Relaxed structures from a DFT study of the reaction Al (adatom) + Si (top layer) → Al (top layer) + Si (adatom) (an adatom's exchange into the top layer) on clean Si(001)-2×1, strained by −3.0% in its plane

They can include metastable forms and reference structures, such as a clean host or a free molecule. Learned potentials proposed many of the starting structures, and made any amorphous part.

A slab (AlH32Si112, net moment 1 μB), relaxed in r2SCAN+rVV10 with the first 64 atoms held:
145
Lattice="14.9135 0 0 0 14.9135 0 0 0 25" pbc="T T F"
H 1.864 0.753 6
H 5.593 0.753 6
H 9.321 0.753 6
H 13.049 0.753 6
H 1.864 2.975 6
H 5.593 2.975 6
H 9.321 2.975 6
H 13.049 2.975 6
H 1.864 4.482 6
H 5.593 4.482 6
H 9.321 4.482 6
H 13.049 4.482 6
H 1.864 6.704 6
H 5.593 6.704 6
H 9.321 6.704 6
H 13.049 6.704 6
H 1.864 8.21 6
H 5.593 8.21 6
H 9.321 8.21 6
H 13.049 8.21 6
H 1.864 10.432 6
H 5.593 10.432 6
H 9.321 10.432 6
H 13.049 10.432 6
H 1.864 11.938 6
H 5.593 11.938 6
H 9.321 11.938 6
H 13.049 11.938 6
H 1.864 14.16 6
H 5.593 14.16 6
H 9.321 14.16 6
H 13.049 14.16 6
Si 1.864 1.864 6.993
Si 5.593 1.864 6.993
Si 9.321 1.864 6.993
Si 13.049 1.864 6.993
Si 1.864 5.593 6.993
Si 5.593 5.593 6.993
Si 9.321 5.593 6.993
Si 13.049 5.593 6.993
Si 1.864 9.321 6.993
Si 5.593 9.321 6.993
Si 9.321 9.321 6.993
Si 13.049 9.321 6.993
Si 1.864 13.049 6.993
Si 5.593 13.049 6.993
Si 9.321 13.049 6.993
Si 13.049 13.049 6.993
Si 0 1.864 8.38
Si 3.728 1.864 8.38
Si 7.457 1.864 8.38
Si 11.185 1.864 8.38
Si 0 5.593 8.38
Si 3.728 5.593 8.38
Si 7.457 5.593 8.38
Si 11.185 5.593 8.38
Si 0 9.321 8.38
Si 3.728 9.321 8.38
Si 7.457 9.321 8.38
Si 11.185 9.321 8.38
Si 0 13.049 8.38
Si 3.728 13.049 8.38
Si 7.457 13.049 8.38
Si 11.185 13.049 8.38
Si 3.747 0.002 9.767
Si 7.391 0 9.769
Si 11.203 0 9.762
Si 14.876 0.003 9.774
Si 3.773 3.727 9.759
Si 7.471 3.721 9.75
Si 11.23 3.729 9.769
Si 14.892 3.727 9.762
Si 3.731 7.456 9.769
Si 7.426 7.462 9.759
Si 11.187 7.455 9.772
Si 14.852 7.46 9.761
Si 3.781 11.187 9.776
Si 7.435 11.181 9.786
Si 11.236 11.188 9.773
Si 14.904 11.184 9.778
Si 1.86 0.016 11.097
Si 1.877 3.751 11.073
Si 9.346 3.756 11.101
Si 9.296 7.444 11.109
Si 1.824 7.478 11.082
Si 1.894 11.169 11.099
Si 9.344 11.162 11.093
Si 9.295 14.898 11.062
Si 5.638 3.678 11.171
Si 13.066 3.741 11.225
Si 5.585 7.502 11.188
Si 13.019 7.494 11.218
Si 13.074 11.189 11.238
Si 5.557 14.887 11.247
Si 13.031 14.894 11.222
Si 5.601 11.165 11.263
Si 9.303 1.863 12.419
Si 1.765 5.605 12.445
Si 9.323 13.046 12.447
Si 1.879 13.054 12.444
Si 1.905 1.908 12.459
Si 5.633 5.58 12.482
Si 9.304 5.581 12.531
Si 1.886 9.31 12.486
Si 9.361 9.306 12.475
Si 13.077 1.851 12.616
Si 12.996 5.62 12.617
Si 5.6 1.85 12.655
Si 5.541 9.301 12.708
Si 13.022 9.344 12.672
Si 5.599 13.032 12.695
Si 13.06 13.052 12.675
Si 3.698 5.574 13.729
Si 11.136 1.888 13.907
Si 7.522 1.666 13.973
Si 0.084 1.759 13.954
Si 3.694 1.964 14.02
Si 7.392 5.673 14.002
Si 11.136 5.789 14.022
Si 14.88 5.82 13.975
Si 0.059 9.223 13.963
Si 7.508 9.309 13.967
Si 11.106 9.287 14.025
Si 3.653 12.895 14.007
Si 11.119 12.912 13.994
Si 0.098 13.174 13.981
Si 7.548 13.169 14.008
Si 3.605 9.277 14.075
Si 8.289 3.701 14.622
Si 0.78 3.816 14.677
Si 0.983 11.181 14.733
Si 8.515 11.214 14.707
Si 10.177 14.871 14.732
Si 2.759 14.885 14.756
Al 8.759 7.475 14.936
Si 10.553 3.793 15.088
Si 2.822 7.328 15.189
Si 3.054 3.862 15.285
Si 0.545 0.022 15.501
Si 0.444 7.502 15.531
Si 3.181 11.131 15.51
Si 10.707 11.129 15.475
Si 11.081 7.517 15.609
Si 7.979 14.898 15.556
Si 4.313 5.734 16.032
